Relaxed structures from a DFT study of interstitial H in a stack of amorphous HfO2 between TaN(001) electrodes

They can include metastable forms and reference structures, such as a clean host or a free molecule. Learned potentials proposed many of the starting structures, and made any amorphous part.

A periodic cell (HHf57N65O114Ta65), relaxed in r2SCAN:
302
Lattice="11.2093 0 0 0 11.2093 0 0.0931 0.4669 27.5963" pbc="T T T"
Ta 7.052 1.598 0.034
Ta 8.605 4.008 0.003
N 10.978 4.522 0.033
Ta 8.229 8.523 0.046
Ta 2.989 0.715 0.147
Ta 4.707 3.127 0.138
Ta 6.349 5.619 0.069
N 8.421 6.271 0.062
Ta 10.528 6.934 0.065
N 5.788 8.032 0.135
Ta 1.004 9.317 0.079
Ta 9.775 10.892 0.075
N 0.713 0.252 0.19
N 9.306 1.942 0.206
Ta 0.345 2.366 0.22
Ta 1.965 4.8 0.163
Ta 3.562 7.516 0.205
Ta 5.381 10.406 0.179
N 7.591 10.634 0.177
N 3.285 9.748 0.251
Ta 1.58 7.2 2.029
Ta 2.322 2.918 2.128
N 8.881 4.206 2.09
Ta 3.964 5.475 2.08
N 7.944 8.322 2.06
Ta 4.973 1.135 2.19
Ta 6.719 3.675 2.162
N 6.188 5.837 2.186
N 10.603 6.719 2.246
Ta 10.129 8.903 2.206
N 9.655 11.208 2.226
N 2.702 0.792 2.265
Ta 9.161 2.127 2.319
N 0.186 2.324 2.336
N 4.514 3.316 2.312
Ta 8.392 6.243 2.261
N 1.208 9.253 2.303
N 5.542 10.165 2.261
Ta 0.584 0.086 2.395
N 7.133 1.462 2.425
N 1.838 5.073 2.42
N 3.687 7.674 2.42
Ta 5.847 7.996 2.434
Ta 3.352 9.878 2.445
Ta 7.671 10.467 2.38
Ta 10.95 4.54 2.459
N 4.179 5.328 4.317
Ta 7.956 8.478 4.287
Ta 2.825 0.549 4.411
N 4.921 1.139 4.433
Ta 0.15 2.586 4.432
N 6.734 3.806 4.364
Ta 8.938 4.145 4.381
Ta 6.247 6.003 4.383
Ta 10.506 6.628 4.436
N 1.502 7.213 4.373
Ta 5.365 10.201 4.445
Ta 9.835 10.929 4.423
N 9.254 1.872 4.522
N 2.365 2.873 4.483
Ta 1.053 9.431 4.514
N 0.681 0.449 4.578
Ta 4.641 3.256 4.647
Ta 2.056 5.109 4.606
N 8.383 6.306 4.6
Ta 3.748 7.47 4.581
N 10.135 8.768 4.574
N 7.574 10.643 4.643
Ta 7.062 1.587 4.682
N 11.104 4.646 4.733
N 5.814 8.13 4.714
N 3.235 9.605 4.662
N 8.002 8.4 6.347
N 2.919 0.811 6.585
N 0.142 2.318 6.624
N 8.758 4.276 6.592
Ta 4.004 5.568 6.631
N 6.248 5.801 6.635
N 0.952 9.145 6.606
Ta 5.056 1.259 6.72
Ta 9.195 2.105 6.709
N 4.404 3.422 6.747
Ta 6.709 3.611 6.661
N 1.855 4.867 6.688
N 10.621 6.699 6.663
Ta 1.621 7.048 6.68
N 5.359 10.247 6.701
N 9.734 11.039 6.662
Ta 0.78 0.173 6.769
N 7.231 1.283 6.799
N 3.693 7.779 6.76
Ta 3.086 9.873 6.803
Ta 2.253 2.784 6.925
Ta 5.929 8.04 6.876
Ta 10.894 4.506 6.976
Ta 8.385 6.411 6.994
Ta 10.008 8.824 6.983
Ta 7.598 10.367 7.038
Ta 2.787 0.758 8.837
Ta 4.686 3.22 8.82
N 6.775 3.83 8.849
Ta 1.978 5.177 8.809
N 4.124 5.46 8.843
N 1.607 7.236 8.828
Ta 1.043 9.299 8.781
N 4.952 1.019 8.932
Ta 7.002 1.722 8.858
N 9.275 1.945 8.873
Ta 0.239 2.506 8.865
Ta 9.012 4.092 8.918
Ta 6.254 5.997 8.882
Ta 10.539 6.809 8.926
Ta 3.951 7.643 8.894
Ta 5.443 10.02 8.928
Ta 9.835 11.056 8.854
N 0.675 0.332 8.99
N 3.215 9.76 9.018
N 2.463 2.966 9.15
N 11.125 4.703 9.248
Ta 8.024 8.462 9.197
N 7.595 10.703 9.198
N 8.434 6.24 9.288
N 10.141 8.936 9.322
N 5.997 8.031 9.747
O 1.132 9.266 10.845
O 6.846 1.488 10.893
O 1.993 5.181 10.93
O 3.021 0.78 10.981
O 0.311 2.543 10.996
O 9.16 4.096 10.985
O 6.326 5.718 11.029
O 3.652 7.699 10.995
H 8.294 8.911 11.03
O 9.775 11.233 11.027
O 4.619 3.111 11.083
O 10.445 6.83 11.083
O 5.041 10.157 11.051
Hf 7.807 10.924 11.313
Hf 2.421 3.001 11.376
Hf 8.329 5.863 11.521
Hf 2.999 9.777 11.474
Hf 11.134 4.677 11.636
Hf 10.508 8.979 11.559
Hf 5.009 1.045 11.773
Hf 5.667 7.624 11.792
Hf 10.85 1.315 12.548
Hf 2.75 6.389 12.485
Hf 5.337 4.2 12.83
O 4.692 6.147 12.833
O 7.515 7.402 12.75
O 0.075 10.533 12.806
O 6.435 11.208 12.812
O 3.17 4.262 13.046
O 2.443 8.35 12.968
O 1.78 1.867 13.073
O 7.33 4.318 13.091
O 9.635 5.457 13.12
O 8.92 1.667 13.224
O 0.958 5.727 13.303
O 8.656 10.024 13.314
O 3.382 10.725 13.265
O 10.801 3.316 13.45
O 4.97 2.21 13.483
O 10.589 8.166 13.504
O 5.305 8.583 13.645
Hf 1.537 3.758 14.114
Hf 8.906 3.691 14.161
Hf 7.607 0.482 14.341
Hf 7.298 8.445 14.484
O 0.15 0.906 14.647
Hf 10.779 6.484 14.626
Hf 3.51 8.846 14.609
Hf 10.478 9.948 14.593
Hf 2.362 0.648 14.717
O 5.329 4.33 15.021
O 3.026 6.914 15.031
O 1.666 9.902 15.123
O 7.03 2.103 15.321
O 6.585 10.147 15.345
O 2.803 2.693 15.377
O 4.22 0.448 15.585
O 9.36 5.301 15.585
Hf 4.864 2.419 15.696
O 0.769 4.978 15.75
O 6.733 7.041 15.705
O 9.032 8.698 15.701
O 9.075 11.346 15.67
O 0.569 7.579 16.043
O 9.437 2.773 16.051
Hf 6.011 5.47 16.531
Hf 10.858 1.254 16.553
O 10.92 10.317 16.629
Hf 2.181 6.168 16.725
O 3.621 9.283 16.702
O 1.691 0.882 16.91
Hf 5.455 10.572 17.018
Hf 1.3 9.211 17.105
O 4.145 5.699 17.19
O 5.762 1.402 17.286
O 7.059 3.875 17.284
Hf 10.154 4.497 17.296
Hf 7.808 1.835 17.363
O 0.362 3.018 17.43
Hf 9.055 9.781 17.481
O 7.391 10.91 17.75
O 4.123 3.054 17.896
O 9.588 0.705 18.08
O 2.234 7.605 18.072
Hf 2.106 2.436 18.21
O 5.639 8.858 18.259
O 8.825 5.589 18.447
O 11.268 5.907 18.463
O 10.783 8.723 18.527
O 9.219 3.128 18.63
O 2.271 4.692 18.577
O 6.194 5.797 18.727
O 8.219 8.294 18.654
O 4.344 11.043 18.719
Hf 3.706 8.935 18.895
O 1.904 9.992 18.946
Hf 4.246 5.051 19.23
Hf 4.965 1.621 19.305
O 6.939 2.274 19.314
Hf 7.515 4.291 19.351
Hf 9.734 7.157 19.403
O 0.791 1.595 19.595
O 4.213 7.102 19.61
Hf 6.449 7.706 19.733
Hf 9.99 1.585 19.915
O 3.12 2.192 20.085
Hf 1.282 5.652 20.14
O 10.407 10.804 20.367
Hf 0.784 9.625 20.517
O 5.453 3.936 20.599
O 8.379 0.715 20.77
O 8.009 6.652 20.77
O 1.671 7.648 20.875
O 0.756 3.926 20.972
O 3.196 5.344 21.036
O 10.627 6.008 21.032
O 4.212 9.217 20.957
O 7.077 9.27 21.006
O 5.54 0.843 21.09
O 8.434 3.548 21.056
O 10.231 8.527 21.109
Hf 1.586 1.964 21.519
O 5.623 6.868 21.523
Hf 8.869 10.164 21.663
Hf 7.165 1.892 21.824
O 10.665 2.045 21.83
O 1.692 10.967 21.766
Hf 3.566 7.406 21.851
Hf 10.114 4.189 22.032
Hf 5.592 10.242 22.139
Hf 4.586 4.253 22.548
Hf 7.236 6.889 22.707
O 2.896 3.069 22.782
Hf 10.458 7.314 22.766
O 7.18 11.274 22.897
O 9.167 5.765 23.148
O 8.708 8.447 23.179
O 9.854 11.055 23.193
O 5.842 2.594 23.267
O 6.497 5.056 23.33
O 2.651 8.67 23.315
O 8.687 2.69 23.408
O 3.906 6.021 23.379
O 5.921 8.548 23.446
O 4.237 11.131 23.418
O 11.19 3.77 23.647
O 0.794 6.374 23.627
O 1.213 1.344 23.657
Hf 2.33 10.707 23.815
O 11.216 8.882 23.883
Hf 10.389 1.692 24.049
Hf 7.393 3.759 24.708
Hf 2.272 2.92 24.81
Hf 9.569 9.755 24.823
Hf 5.253 1.21 24.892
O 4.232 3.765 24.869
Hf 1.512 7.88 25.018
Hf 11.085 5.045 25.269
O 3.081 1.167 25.362
Hf 4.199 5.765 25.411
O 7.122 1.886 25.493
Hf 5.837 8.598 25.479
O 9.848 0.487 25.608
O 9.12 4.441 25.567
O 2.018 5.168 25.574
O 6.12 6.549 25.553
O 3.72 7.822 25.608
O 7.838 9 25.63
O 1.671 9.885 25.563
O 0.383 2.841 25.747
O 10.762 6.997 25.655
O 5.508 10.577 25.688
N 6.657 4.139 26.688
N 10.348 9.383 26.728
N 5.034 1.648 26.914
N 1.602 7.52 27.334
N 2.619 3.235 27.398
N 4.227 5.772 27.512

A periodic cell (HHf57N65O114Ta65), relaxed in r2SCAN:
302
Lattice="11.2093 0 0 0 11.2093 0 0.0931 0.4669 27.5963" pbc="T T T"
Ta 7.063 1.604 0.03
Ta 8.612 4.015 0
N 10.989 4.528 0.033
Ta 8.239 8.527 0.043
Ta 2.999 0.719 0.143
Ta 4.718 3.132 0.131
Ta 6.356 5.629 0.069
N 8.432 6.278 0.069
Ta 10.541 6.933 0.065
N 5.805 8.038 0.139
Ta 1.009 9.322 0.073
Ta 9.788 10.899 0.076
N 0.732 0.252 0.178
N 9.319 1.948 0.201
Ta 0.365 2.373 0.216
Ta 1.977 4.808 0.157
Ta 3.575 7.524 0.206
Ta 5.399 10.409 0.174
N 7.601 10.638 0.177
N 3.304 9.749 0.252
Ta 1.61 7.192 2.042
Ta 2.34 2.913 2.123
N 8.886 4.216 2.09
Ta 3.983 5.479 2.077
N 7.959 8.333 2.061
Ta 4.993 1.141 2.168
Ta 6.73 3.682 2.159
N 6.21 5.845 2.189
N 10.626 6.724 2.239
Ta 10.141 8.901 2.186
N 9.681 11.212 2.231
N 2.726 0.791 2.276
Ta 9.169 2.136 2.305
N 0.198 2.331 2.332
N 4.526 3.32 2.304
Ta 8.414 6.258 2.273
N 1.217 9.253 2.283
N 5.553 10.178 2.276
Ta 0.604 0.094 2.385
N 7.146 1.467 2.41
Ta 10.956 4.543 2.446
N 1.853 5.061 2.415
N 3.712 7.678 2.414
Ta 5.866 8.006 2.436
Ta 3.356 9.879 2.447
Ta 7.702 10.478 2.38
N 4.197 5.326 4.299
Ta 7.968 8.477 4.292
Ta 2.855 0.565 4.438
N 4.95 1.17 4.391
Ta 0.154 2.589 4.431
N 6.736 3.804 4.371
Ta 8.949 4.149 4.38
Ta 6.252 6.009 4.395
Ta 10.502 6.625 4.41
N 1.52 7.218 4.379
Ta 9.843 10.937 4.429
N 9.268 1.87 4.49
N 2.382 2.877 4.473
N 10.163 8.767 4.545
Ta 1.048 9.438 4.48
Ta 5.335 10.229 4.473
N 0.7 0.451 4.566
Ta 4.633 3.26 4.644
Ta 2.082 5.128 4.608
N 8.394 6.309 4.62
Ta 3.784 7.468 4.569
N 3.21 9.581 4.633
N 7.57 10.642 4.63
Ta 7.088 1.587 4.673
N 11.128 4.658 4.708
N 5.838 8.152 4.716
N 8.014 8.4 6.357
N 2.964 0.859 6.579
N 0.16 2.32 6.596
N 8.77 4.283 6.601
Ta 4.017 5.579 6.62
N 6.264 5.809 6.634
N 1.045 9.2 6.637
Ta 5.089 1.284 6.677
Ta 9.215 2.122 6.67
N 4.423 3.435 6.744
Ta 6.728 3.612 6.668
N 1.87 4.883 6.682
N 10.642 6.706 6.679
Ta 1.634 7.057 6.693
N 3.703 7.798 6.729
N 5.409 10.259 6.701
N 9.765 11.08 6.668
Ta 0.828 0.215 6.786
N 7.256 1.294 6.793
Ta 10.041 8.855 6.844
Ta 3.158 9.928 6.755
Ta 2.267 2.808 6.921
Ta 10.926 4.484 6.944
Ta 5.949 8.042 6.879
Ta 8.424 6.412 7.003
Ta 7.654 10.383 7.042
Ta 2.786 0.74 8.809
Ta 7.035 1.739 8.847
N 9.279 1.97 8.793
Ta 0.221 2.52 8.84
Ta 4.684 3.243 8.814
Ta 1.963 5.165 8.806
N 4.122 5.479 8.831
N 1.578 7.237 8.81
Ta 0.871 9.305 8.801
N 4.965 1.05 8.888
N 6.784 3.84 8.857
Ta 9.029 4.131 8.9
Ta 6.263 5.981 8.867
Ta 10.504 6.939 8.945
Ta 3.928 7.671 8.866
N 3.203 9.758 8.925
Ta 5.455 10.038 8.9
Ta 9.799 11.018 8.887
N 0.648 0.328 8.975
N 2.462 2.957 9.139
N 11.104 4.771 9.188
Ta 7.961 8.479 9.209
N 7.583 10.733 9.205
N 8.42 6.289 9.355
N 5.938 8.001 9.672
N 9.948 9.022 9.839
O 1.288 9.273 10.798
O 6.859 1.511 10.876
O 1.996 5.17 10.922
O 9.689 0.365 11.002
O 3.049 0.775 10.966
O 0.327 2.576 10.973
O 9.18 4.071 10.974
O 6.303 5.707 11.023
O 3.691 7.716 10.995
O 5.063 10.19 11.002
O 4.624 3.141 11.063
O 10.58 6.735 11.112
H 7.647 8.964 11.058
Hf 7.842 10.944 11.328
Hf 2.424 2.991 11.371
Hf 3.093 9.793 11.488
Hf 11.144 4.663 11.642
Hf 8.284 5.775 11.572
Hf 5.037 1.093 11.736
Hf 10.837 8.744 11.667
Hf 5.729 7.65 11.754
Hf 10.812 1.331 12.513
Hf 2.778 6.382 12.467
Hf 5.33 4.22 12.832
O 4.715 6.176 12.831
O 7.531 7.333 12.806
O 11.194 10.515 12.757
O 6.422 11.248 12.79
O 3.18 4.269 13.039
O 2.396 8.33 12.96
O 1.779 1.851 13.066
O 7.338 4.312 13.064
O 9.64 5.428 13.137
O 8.898 1.689 13.285
O 0.972 5.721 13.306
O 3.371 10.705 13.285
O 8.589 10.051 13.353
O 4.971 2.228 13.467
O 10.801 3.307 13.455
O 10.538 8.145 13.646
O 5.291 8.605 13.595
Hf 1.545 3.748 14.104
Hf 8.899 3.662 14.178
Hf 7.541 0.501 14.355
Hf 7.268 8.45 14.487
O 0.122 0.872 14.635
Hf 3.493 8.823 14.611
Hf 10.369 9.991 14.575
Hf 2.346 0.634 14.719
Hf 10.789 6.427 14.661
O 5.33 4.343 15.02
O 3.026 6.899 15.043
O 1.675 9.882 15.133
O 7.018 2.147 15.329
O 6.528 10.163 15.338
O 2.792 2.69 15.372
O 4.205 0.468 15.592
O 9.348 5.293 15.615
Hf 4.846 2.429 15.707
O 6.683 7.069 15.726
O 8.954 8.745 15.738
O 9.017 11.391 15.7
O 0.773 4.938 15.761
O 9.438 2.777 16.07
O 0.572 7.522 16.084
Hf 10.845 1.245 16.546
Hf 6.007 5.473 16.54
O 10.888 10.303 16.604
Hf 2.174 6.148 16.738
O 3.634 9.271 16.696
O 1.671 0.88 16.902
Hf 5.437 10.57 17.023
Hf 1.263 9.187 17.097
O 4.146 5.688 17.202
O 5.761 1.402 17.284
O 7.049 3.873 17.304
Hf 10.141 4.484 17.323
Hf 7.805 1.827 17.365
O 0.342 3.001 17.467
Hf 9.035 9.785 17.507
O 7.371 10.907 17.774
O 4.107 3.038 17.881
O 9.591 0.698 18.088
O 2.236 7.598 18.074
Hf 2.095 2.423 18.215
O 5.631 8.866 18.278
O 8.819 5.581 18.472
O 11.262 5.897 18.477
O 10.771 8.715 18.525
O 9.202 3.117 18.648
O 2.269 4.687 18.584
O 6.19 5.803 18.74
O 8.209 8.289 18.673
O 4.312 11.05 18.716
Hf 3.692 8.93 18.889
O 1.885 9.981 18.934
Hf 4.241 5.055 19.239
Hf 4.953 1.618 19.301
O 6.926 2.264 19.331
Hf 7.497 4.285 19.362
Hf 9.726 7.154 19.415
O 0.805 1.564 19.611
O 4.204 7.1 19.619
Hf 6.441 7.71 19.742
Hf 10.002 1.576 19.916
O 3.121 2.209 20.091
Hf 1.276 5.646 20.148
O 10.401 10.793 20.368
Hf 0.785 9.624 20.52
O 5.453 3.942 20.603
O 8.387 0.72 20.778
O 8.007 6.664 20.79
O 1.665 7.647 20.878
O 0.746 3.916 20.968
O 3.19 5.341 21.044
O 10.622 6.004 21.042
O 4.206 9.216 20.957
O 7.074 9.275 21.013
O 5.526 0.839 21.087
O 8.415 3.559 21.071
O 10.23 8.525 21.114
Hf 1.588 1.966 21.528
O 5.618 6.869 21.533
Hf 8.865 10.164 21.668
Hf 7.151 1.892 21.806
O 10.666 2.04 21.835
O 1.692 10.964 21.772
Hf 3.562 7.405 21.85
Hf 10.103 4.185 22.037
Hf 5.587 10.242 22.139
Hf 4.587 4.257 22.552
Hf 7.234 6.893 22.716
O 2.9 3.071 22.791
Hf 10.456 7.313 22.77
O 7.171 11.281 22.895
O 9.166 5.765 23.16
O 8.711 8.451 23.186
O 9.853 11.057 23.196
O 5.844 2.598 23.265
O 6.493 5.059 23.337
O 2.654 8.668 23.317
O 8.697 2.699 23.41
O 3.904 6.024 23.383
O 4.237 11.133 23.423
O 5.924 8.554 23.45
O 11.193 3.772 23.645
O 0.797 6.373 23.624
O 1.219 1.344 23.664
Hf 2.331 10.705 23.818
O 11.225 8.882 23.883
Hf 10.393 1.694 24.048
Hf 7.403 3.763 24.702
Hf 2.283 2.919 24.818
Hf 9.579 9.756 24.824
Hf 5.263 1.213 24.888
O 4.239 3.768 24.875
Hf 1.523 7.871 25.011
Hf 11.092 5.047 25.264
O 3.09 1.167 25.368
Hf 4.214 5.77 25.409
O 7.13 1.891 25.489
Hf 5.845 8.604 25.479
O 9.858 0.489 25.61
O 9.128 4.448 25.569
O 2.026 5.192 25.573
O 6.135 6.557 25.551
O 3.732 7.827 25.609
O 7.847 9.005 25.631
O 1.68 9.877 25.566
O 0.392 2.851 25.745
O 10.774 7.001 25.655
O 5.521 10.582 25.686
N 6.667 4.147 26.685
N 10.358 9.386 26.728
N 5.047 1.648 26.914
N 1.612 7.528 27.345
N 2.632 3.242 27.383
N 4.238 5.78 27.509

A periodic cell (HHf57N65O114Ta65), relaxed in r2SCAN:
302
Lattice="11.2093 0 0 0 11.2093 0 0.0931 0.4669 27.5963" pbc="T T T"
Ta 7.064 1.592 0
Ta 8.609 3.99 0.009
N 10.979 4.513 0.029
N 8.417 6.27 0.041
Ta 8.218 8.515 0.013
Ta 0.96 9.328 0.044
Ta 3.02 0.709 0.107
Ta 4.706 3.126 0.107
Ta 6.354 5.602 0.06
Ta 10.513 6.907 0.052
N 5.811 8.036 0.142
Ta 9.755 10.889 0.062
N 0.711 0.234 0.189
N 9.317 1.915 0.21
Ta 0.364 2.357 0.212
Ta 1.968 4.81 0.157
Ta 3.584 7.528 0.217
N 3.267 9.743 0.23
Ta 5.419 10.387 0.189
N 7.594 10.635 0.162
N 7.946 8.391 2.044
Ta 5.011 1.155 2.135
Ta 2.332 2.889 2.102
Ta 6.721 3.645 2.143
N 8.84 4.211 2.109
Ta 3.988 5.493 2.099
Ta 1.667 7.15 2.082
Ta 10.117 8.869 2.111
N 2.812 0.806 2.245
N 6.236 5.811 2.181
Ta 8.432 6.324 2.248
N 10.662 6.684 2.197
N 1.112 9.209 2.231
Ta 9.189 2.092 2.313
N 0.201 2.309 2.34
N 4.515 3.32 2.295
N 5.377 10.151 2.318
N 9.711 11.072 2.294
Ta 0.725 0.127 2.428
N 7.147 1.468 2.407
Ta 10.927 4.504 2.428
N 1.834 5.01 2.381
N 3.744 7.708 2.422
Ta 5.888 7.961 2.435
Ta 3.204 9.872 2.381
Ta 7.552 10.489 2.39
N 4.203 5.295 4.32
Ta 7.954 8.459 4.289
Ta 2.757 0.556 4.405
N 4.893 1.109 4.355
Ta 0.158 2.601 4.431
N 6.734 3.778 4.374
Ta 8.954 4.118 4.37
Ta 6.227 5.999 4.383
Ta 10.482 6.618 4.358
N 1.506 7.228 4.367
N 10.133 8.79 4.411
N 9.264 1.86 4.486
N 2.381 2.87 4.466
Ta 2.087 5.126 4.542
Ta 1.034 9.427 4.456
Ta 5.534 10.254 4.488
Ta 9.883 10.944 4.501
N 0.667 0.466 4.634
Ta 4.656 3.195 4.639
N 8.375 6.28 4.588
Ta 3.779 7.474 4.558
N 3.3 9.647 4.584
Ta 7.068 1.539 4.657
N 11.126 4.662 4.69
N 5.835 8.13 4.749
N 7.691 10.625 4.676
N 8.043 8.377 6.364
N 1.005 9.179 6.544
N 2.954 0.782 6.595
Ta 5.098 1.225 6.64
Ta 9.167 2.107 6.646
N 0.144 2.393 6.633
N 8.828 4.277 6.602
N 1.909 4.869 6.63
Ta 4.03 5.567 6.61
N 6.263 5.801 6.611
N 10.636 6.735 6.576
N 4.464 3.403 6.742
Ta 6.758 3.613 6.687
Ta 1.651 7.048 6.651
N 3.727 7.778 6.71
Ta 3.104 9.857 6.745
N 5.422 10.23 6.713
Ta 0.76 0.222 6.818
N 7.251 1.228 6.808
N 9.769 11.087 6.753
Ta 2.297 2.776 6.903
Ta 10.959 4.597 6.944
Ta 5.943 8.052 6.934
Ta 10.066 8.845 6.91
Ta 8.404 6.396 6.968
Ta 7.712 10.333 7.1
N 9.299 2.017 8.744
Ta 1.12 9.359 8.679
Ta 2.756 0.76 8.841
N 4.942 1.066 8.84
Ta 4.722 3.25 8.828
Ta 1.954 5.133 8.797
N 4.127 5.456 8.814
Ta 10.557 6.69 8.813
N 1.585 7.221 8.784
Ta 3.888 7.633 8.848
Ta 7.024 1.741 8.859
Ta 0.277 2.477 8.856
N 6.81 3.856 8.893
Ta 9.004 4.178 8.922
Ta 6.283 5.936 8.852
Ta 5.404 10.077 8.899
N 3.284 9.785 8.977
Ta 9.816 11.042 9.012
N 0.652 0.333 9.062
N 2.507 2.953 9.142
N 11.143 4.594 9.234
N 7.503 10.78 9.181
N 8.445 6.339 9.331
Ta 7.95 8.459 9.328
N 5.919 8.002 9.515
N 9.382 9.466 10.434
O 1.246 9.255 10.738
O 6.842 1.475 10.87
O 2.013 5.177 10.915
O 9.625 0.694 11.011
O 3.056 0.794 10.964
O 0.384 2.599 10.987
O 9.176 4.116 10.968
O 6.326 5.77 10.978
O 10.561 6.744 11.011
O 3.694 7.718 10.97
O 5.023 10.157 11.005
O 4.648 3.146 11.063
H 7.258 8.981 11.125
Hf 7.919 10.877 11.344
Hf 2.454 3.007 11.392
Hf 3.039 9.796 11.475
Hf 11.164 4.683 11.643
Hf 8.301 5.853 11.559
Hf 10.791 8.743 11.634
Hf 5.743 7.727 11.691
Hf 5.063 1.066 11.766
Hf 10.795 1.377 12.512
Hf 2.812 6.399 12.466
O 11.154 10.553 12.704
Hf 5.348 4.237 12.839
O 4.751 6.193 12.801
O 7.525 7.339 12.824
O 6.44 11.212 12.791
O 2.405 8.349 12.941
O 3.201 4.289 13.048
O 1.805 1.882 13.085
O 7.347 4.353 13.065
O 9.661 5.476 13.117
O 0.989 5.751 13.295
O 3.366 10.722 13.275
O 8.894 1.745 13.356
O 8.588 10.081 13.394
O 4.993 2.229 13.477
O 10.815 3.352 13.452
O 10.565 8.173 13.615
O 5.288 8.616 13.583
Hf 1.559 3.776 14.11
Hf 8.907 3.704 14.171
Hf 7.53 0.526 14.354
Hf 7.253 8.466 14.482
Hf 10.373 10.014 14.549
O 0.118 0.88 14.633
Hf 10.8 6.458 14.649
Hf 3.503 8.852 14.593
Hf 2.345 0.654 14.718
O 5.335 4.356 15.021
O 3.036 6.917 15.018
O 1.673 9.903 15.112
O 6.518 10.176 15.348
O 6.992 2.151 15.359
O 2.79 2.717 15.398
O 4.201 0.486 15.595
O 9.359 5.324 15.606
Hf 4.849 2.444 15.719
O 6.677 7.092 15.74
O 8.964 8.751 15.721
O 8.996 11.412 15.722
O 0.779 4.968 15.754
O 9.429 2.803 16.069
O 0.584 7.552 16.068
Hf 10.831 1.259 16.537
Hf 6.009 5.489 16.539
O 10.882 10.318 16.588
Hf 2.184 6.177 16.718
O 3.625 9.289 16.687
O 1.662 0.883 16.901
Hf 5.432 10.581 17.026
Hf 1.268 9.218 17.078
O 4.146 5.703 17.197
O 5.747 1.41 17.303
O 7.037 3.878 17.312
Hf 10.138 4.498 17.313
Hf 7.798 1.829 17.363
O 0.342 3.017 17.449
Hf 9.029 9.795 17.485
O 7.364 10.915 17.785
O 4.109 3.063 17.898
O 9.59 0.705 18.091
O 2.23 7.619 18.061
Hf 2.089 2.432 18.201
O 5.62 8.869 18.274
O 8.809 5.59 18.457
O 11.253 5.912 18.47
O 10.766 8.733 18.519
O 9.202 3.127 18.646
O 2.26 4.701 18.575
O 6.182 5.806 18.742
O 8.2 8.294 18.661
O 4.304 11.054 18.723
Hf 3.683 8.937 18.884
O 1.88 9.996 18.927
Hf 4.232 5.05 19.231
Hf 4.945 1.624 19.303
O 6.923 2.268 19.345
Hf 7.497 4.292 19.358
Hf 9.72 7.164 19.398
O 0.79 1.58 19.6
O 4.188 7.102 19.614
Hf 6.434 7.711 19.729
Hf 9.989 1.582 19.912
O 3.107 2.211 20.085
Hf 1.267 5.648 20.139
O 10.393 10.8 20.369
Hf 0.77 9.621 20.499
O 5.443 3.939 20.61
O 8.377 0.721 20.788
O 8.001 6.663 20.781
O 1.651 7.645 20.869
O 0.742 3.918 20.967
O 3.183 5.34 21.042
O 10.607 5.999 21.027
O 4.19 9.214 20.956
O 7.064 9.276 21.007
O 5.509 0.841 21.089
O 8.414 3.56 21.068
O 10.215 8.523 21.098
Hf 1.582 1.961 21.516
O 5.61 6.867 21.522
Hf 8.856 10.159 21.654
Hf 7.135 1.9 21.794
O 10.663 2.036 21.833
Hf 3.556 7.397 21.834
O 1.682 10.955 21.763
Hf 10.102 4.182 22.03
Hf 5.576 10.242 22.129
Hf 4.577 4.257 22.549
Hf 7.226 6.888 22.701
Hf 10.446 7.304 22.747
O 2.896 3.061 22.787
O 7.143 11.29 22.905
O 9.162 5.756 23.157
O 8.701 8.444 23.172
O 9.836 11.052 23.189
O 5.837 2.6 23.271
O 6.488 5.057 23.331
O 2.638 8.652 23.311
O 8.693 2.696 23.403
O 3.899 6.025 23.384
O 5.912 8.546 23.443
O 4.223 11.113 23.422
O 11.189 3.759 23.642
O 0.787 6.358 23.595
O 1.213 1.332 23.662
Hf 2.314 10.687 23.804
O 11.214 8.867 23.863
Hf 10.386 1.686 24.036
Hf 7.4 3.758 24.689
Hf 2.28 2.898 24.812
Hf 9.566 9.743 24.802
Hf 5.278 1.182 24.875
O 4.215 3.775 24.882
Hf 1.518 7.839 24.984
Hf 11.079 5.031 25.255
O 3.088 1.152 25.364
Hf 4.193 5.769 25.413
O 7.144 1.874 25.476
Hf 5.823 8.59 25.465
O 9.87 0.474 25.604
O 9.124 4.435 25.57
O 2.009 5.247 25.579
O 6.117 6.548 25.555
O 10.787 6.99 25.641
O 3.711 7.825 25.614
O 7.826 9.007 25.606
O 1.647 9.851 25.55
O 0.394 2.847 25.743
O 5.502 10.561 25.698
N 6.662 4.129 26.67
N 10.33 9.366 26.71
N 5.056 1.64 26.89
N 2.628 3.241 27.361
N 1.593 7.543 27.395
N 4.233 5.789 27.526
